Relaxed structures: Zr5Si3 on Si(001), with segregated Pt

The contact is strained to fit the semiconductor's face, in one or more orientations, and the learned potential PET-MAD chose the terminations. DFT then relaxed each cell, with the semiconductor's middle held.

A periodic cell with two interfaces (Pt2Si124Zr47), relaxed in r2SCAN:
173
Lattice="3.8464 3.8464 0 -11.5393 11.5393 0 0.1134 -1.8633 37.2282" pbc="T T T"
Si 0 1.923 0.68
Si -3.846 5.77 0.68
Si 0 5.77 0.68
Si -7.693 9.616 0.68
Si -3.846 9.616 0.68
Si -7.693 13.462 0.68
Si -1.923 1.923 2.04
Si 1.923 1.923 2.04
Si -5.77 5.77 2.04
Si -1.923 5.77 2.04
Si -9.616 9.616 2.04
Si -5.77 9.616 2.04
Si -1.923 3.846 3.4
Si 1.923 3.846 3.4
Si -5.77 7.693 3.4
Si -1.923 7.693 3.4
Si -9.616 11.539 3.4
Si -5.77 11.539 3.4
Si 0 0 4.76
Si -3.846 3.846 4.76
Si 0 3.846 4.76
Si -7.693 7.693 4.76
Si -3.846 7.693 4.76
Si -7.693 11.539 4.76
Si -0.098 1.909 6.145
Si -3.759 5.8 6.091
Si 0.029 5.772 6.117
Si -3.802 9.613 6.111
Si -7.786 13.426 6.106
Si -7.738 9.615 6.16
Si 1.814 1.832 7.413
Si -5.67 5.858 7.402
Si -1.836 5.983 7.467
Si -9.762 9.554 7.524
Si -5.75 9.562 7.463
Si -1.982 2.082 7.572
Si -1.854 4.095 8.776
Si -1.691 7.888 8.842
Si -5.561 7.671 8.873
Si -5.917 11.389 8.913
Si -10.138 11.445 9.037
Zr -7.966 9.629 9.593
Zr 2.718 2.374 9.784
Si 1.826 4.951 9.794
Si 0.096 3.318 9.937
Si -3.763 10.678 9.962
Pt -3.614 8.181 10.174
Si -3.655 4.059 10.341
Si -2.733 6.158 11.102
Si -10.371 9.97 11.235
Si -8.709 11.69 11.226
Zr 0.24 0.946 11.578
Zr -0.233 5.548 11.737
Zr -5.366 6.344 11.714
Zr -6.129 11.274 11.708
Si -1.502 2.97 11.87
Si -7.21 8.452 11.911
Si 1.572 3.457 11.986
Si -4.388 9.267 12.04
Zr -3.143 4.397 13.362
Zr -8.368 13.441 13.441
Zr -2.71 7.694 13.512
Zr -8.846 10.08 13.497
Zr -1.909 1.256 14.059
Zr 0.012 3.174 14.175
Zr -5.803 8.879 14.208
Zr -3.865 10.808 14.176
Si 0.797 0.426 14.434
Si -0.771 5.901 14.447
Si -5.01 6.156 14.453
Si -6.541 11.599 14.508
Si 2.122 2.989 15.989
Si -2.121 3.309 15.988
Si -3.683 8.719 16.031
Si -7.89 9.075 16.025
Zr -2.885 6.01 16.322
Zr -8.66 11.802 16.341
Zr -4.813 4.087 16.378
Zr -10.584 9.883 16.362
Zr -0.237 1.472 16.948
Zr 0.244 4.817 16.945
Zr -6.022 7.207 16.973
Zr -5.537 10.575 17.007
Zr 2.456 2.63 18.691
Zr -2.457 3.633 18.686
Si -4.465 5.699 18.676
Si -1.292 6.294 18.678
Zr -3.298 8.344 18.676
Zr -8.254 9.465 18.687
Si -10.264 11.501 18.691
Si -7.076 12.123 18.689
Zr -0.228 1.46 20.442
Zr 0.241 4.809 20.422
Zr -6.021 7.213 20.373
Zr -5.54 10.584 20.368
Zr -4.811 4.076 20.976
Zr -2.886 5.999 21.027
Zr -10.587 9.886 21.023
Zr -8.67 11.812 21.034
Si -3.676 8.715 21.319
Si 2.125 2.992 21.398
Si -2.117 3.281 21.39
Si -7.886 9.094 21.351
Si -0.771 5.87 22.906
Si -5.008 6.155 22.88
Si -6.555 11.619 22.872
Si 0.787 0.416 22.966
Zr -5.782 8.876 23.144
Zr 0.016 3.15 23.211
Zr -7.701 6.968 23.152
Zr -1.908 1.216 23.372
Zr -2.703 7.671 23.833
Zr -3.15 4.379 23.941
Zr -8.87 10.103 23.933
Zr 3.152 1.929 23.962
Si -4.341 9.283 25.291
Si -7.21 8.467 25.39
Si -1.532 2.933 25.458
Si 1.58 3.402 25.544
Zr -0.238 5.486 25.602
Zr -5.364 6.361 25.603
Zr -6.1 11.274 25.596
Zr 0.207 0.858 25.87
Si -2.737 6.113 26.208
Si -10.441 9.929 26.224
Si -8.668 11.83 26.24
Si -3.697 4.035 26.906
Pt -3.592 8.152 27.136
Si 0.035 3.229 27.316
Si -7.655 6.796 27.351
Zr -7.963 9.631 27.655
Si 1.579 0.089 28.227
Si 2.3 3.982 28.173
Si -1.869 3.999 28.446
Si -5.548 7.665 28.403
Si -1.672 7.843 28.45
Si -5.917 11.417 28.356
Si 2.028 2.027 29.599
Si -1.83 1.969 29.693
Si -9.667 9.63 29.73
Si -1.742 5.906 29.781
Si -5.683 9.576 29.789
Si -5.6 5.845 29.859
Si 0.121 2.007 31.047
Si -3.667 5.85 31.148
Si 0.152 5.816 31.127
Si -7.657 9.668 31.085
Si -3.728 9.664 31.134
Si -7.693 13.51 31.106
Si 0.113 0.06 32.468
Si -3.733 3.906 32.468
Si 0.113 3.906 32.468
Si -7.58 7.753 32.468
Si -3.733 7.753 32.468
Si -7.58 11.599 32.468
Si -1.81 3.906 33.828
Si 2.037 3.906 33.828
Si -5.656 7.753 33.828
Si -1.81 7.753 33.828
Si -9.503 11.599 33.828
Si -5.656 11.599 33.828
Si -1.81 1.983 35.188
Si 2.037 1.983 35.188
Si -5.656 5.83 35.188
Si -1.81 5.83 35.188
Si -9.503 9.676 35.188
Si -5.656 9.676 35.188
Si 0.113 1.983 36.548
Si -3.733 5.83 36.548
Si 0.113 5.83 36.548
Si -7.58 9.676 36.548
Si -3.733 9.676 36.548
Si -7.579 13.522 36.548

A periodic cell with two interfaces (Pt2Si128Zr43), relaxed in r2SCAN:
173
Lattice="7.6929 0 0 0 11.5393 0 -3.3458 1.986 37.7621" pbc="T T T"
Si 0 1.923 0.68
Si 3.846 1.923 0.68
Si 0 5.77 0.68
Si 3.846 5.77 0.68
Si 0 9.616 0.68
Si 3.846 9.616 0.68
Si 1.923 1.923 2.04
Si 5.77 1.923 2.04
Si 1.923 5.77 2.04
Si 5.77 5.77 2.04
Si 1.923 9.616 2.04
Si 5.77 9.616 2.04
Si 1.923 3.846 3.4
Si 5.77 3.846 3.4
Si 1.923 7.693 3.4
Si 5.77 7.693 3.4
Si 1.923 11.539 3.4
Si 5.77 11.539 3.4
Si 0 3.846 4.76
Si 3.846 3.846 4.76
Si 0 7.693 4.76
Si 3.846 7.693 4.76
Si 0 11.539 4.76
Si 3.846 11.539 4.76
Si 0 1.923 6.104
Si -0.011 5.765 6.115
Si 3.798 5.769 6.127
Si 0.005 9.621 6.115
Si 3.89 9.617 6.128
Si 3.846 1.923 6.15
Si 5.742 5.798 7.441
Si 1.943 9.587 7.44
Si 1.888 1.912 7.496
Si 5.805 1.933 7.496
Si 1.875 5.771 7.524
Si 5.812 9.617 7.525
Si 5.766 3.893 8.801
Si 1.923 11.49 8.803
Si 1.834 3.817 8.876
Si 1.893 7.721 8.853
Si 5.787 7.667 8.853
Si 5.852 11.569 8.88
Si 3.832 3.807 10.111
Si 3.839 7.694 10.149
Si 3.854 11.568 10.12
Si -0.116 4.11 10.278
Si -0.007 7.69 10.266
Si 0.11 11.275 10.277
Si 3.779 5.728 11.48
Si 3.911 9.651 11.505
Si 3.837 1.921 11.568
Si 0.283 5.966 11.802
Si -0.294 9.418 11.793
Si 0.768 0.987 12.176
Si -0.787 2.859 12.175
Zr 1.863 3.647 12.161
Zr 5.818 11.735 12.156
Si 5.695 6.262 12.685
Si 1.967 9.13 12.678
Zr 4.788 3.386 13.796
Zr 2.883 11.936 13.773
Zr 2.633 6.432 13.883
Zr 5.081 8.881 13.889
Zr -0.078 4.928 14.352
Zr 0.054 10.484 14.352
Zr -0.007 1.929 14.552
Si 2.287 3.491 14.841
Si 5.381 11.912 14.827
Si 5.24 6.197 14.968
Pt 0.185 7.751 14.981
Si 2.405 9.093 14.971
Si 6.162 3.413 16.316
Si 1.524 11.965 16.307
Si 1.502 6.167 16.416
Si 6.219 9.148 16.396
Zr 3.84 1.91 16.64
Zr 3.812 4.789 16.802
Zr 3.853 7.678 16.796
Zr 3.874 10.562 16.771
Zr 0.95 3.35 17.322
Zr -1.011 6.265 17.297
Zr -0.956 12.012 17.306
Zr 1.015 9.18 17.373
Zr 1.91 11.98 19.037
Si 3.02 3.288 19.054
Zr 5.8 3.387 19.058
Zr 1.88 6.239 19.09
Si 4.682 6.248 19.1
Si 3.041 9.115 19.114
Zr 5.823 9.113 19.083
Si 4.685 12.049 19.052
Zr -0.991 12.025 20.835
Zr 1.014 3.362 20.85
Zr -0.989 6.227 20.881
Zr 1.001 9.103 20.881
Zr 3.869 1.909 21.377
Zr 3.86 4.788 21.372
Zr 3.869 7.665 21.429
Zr 3.88 10.563 21.393
Si 1.504 11.973 21.732
Si -1.472 3.395 21.79
Si 1.49 6.249 21.787
Si -1.504 9.097 21.802
Si 2.43 3.34 23.313
Si 2.302 9.125 23.335
Si 5.334 12.083 23.339
Si 5.414 6.143 23.388
Zr 0.05 1.912 23.651
Zr -0.079 10.578 23.691
Zr 0.098 4.783 23.836
Zr -0.049 7.699 23.781
Zr 2.909 6.293 24.15
Zr 2.83 11.842 24.173
Zr 4.935 3.41 24.312
Zr 4.731 8.978 24.35
Si 1.086 6.309 25.934
Si 0.757 12.06 25.871
Zr 2.235 2.951 25.996
Si -0.66 3.141 26.037
Si -1.032 9.437 26.036
Zr 1.69 9.162 26.082
Zr -2.05 12.247 26.135
Zr -1.727 6.246 26.193
Si 3.617 7.363 26.469
Si 3.008 11.863 26.856
Si 4.576 3.747 27.106
Pt 0.437 4.676 27.585
Zr 4.386 9.687 27.731
Si 0.358 10.732 27.89
Si 0.439 7.099 28.069
Zr 0.418 1.857 28.31
Si 2.502 3.926 28.663
Si -1.512 4.005 28.816
Si 2.57 7.775 28.784
Si -1.649 7.681 28.898
Si -1.653 11.606 28.866
Si 2.404 11.567 29.083
Si 2.501 5.798 30.154
Si -1.424 9.662 30.228
Si -1.454 2.02 30.282
Si 2.501 2.079 30.26
Si -1.524 5.811 30.333
Si 2.474 9.602 30.32
Si 0.527 1.996 31.623
Si 0.52 5.831 31.567
Si 0.495 9.668 31.629
Si 4.358 2.003 31.663
Si 4.296 5.826 31.681
Si 4.386 9.668 31.666
Si 0.501 3.909 33.002
Si 4.347 3.909 33.002
Si 0.501 7.756 33.002
Si 4.347 7.756 33.002
Si 0.501 11.602 33.002
Si 4.347 11.602 33.002
Si -1.423 3.909 34.362
Si 2.424 3.909 34.362
Si -1.423 7.756 34.362
Si 2.424 7.756 34.362
Si -1.423 11.602 34.362
Si 2.424 11.602 34.362
Si -1.423 1.986 35.722
Si 2.424 1.986 35.722
Si -1.423 5.832 35.722
Si 2.424 5.832 35.722
Si -1.423 9.679 35.722
Si 2.424 9.679 35.722
Si 0.501 1.986 37.082
Si 4.347 1.986 37.082
Si 0.501 5.832 37.082
Si 4.347 5.832 37.082
Si 0.501 9.679 37.082
Si 4.347 9.679 37.082
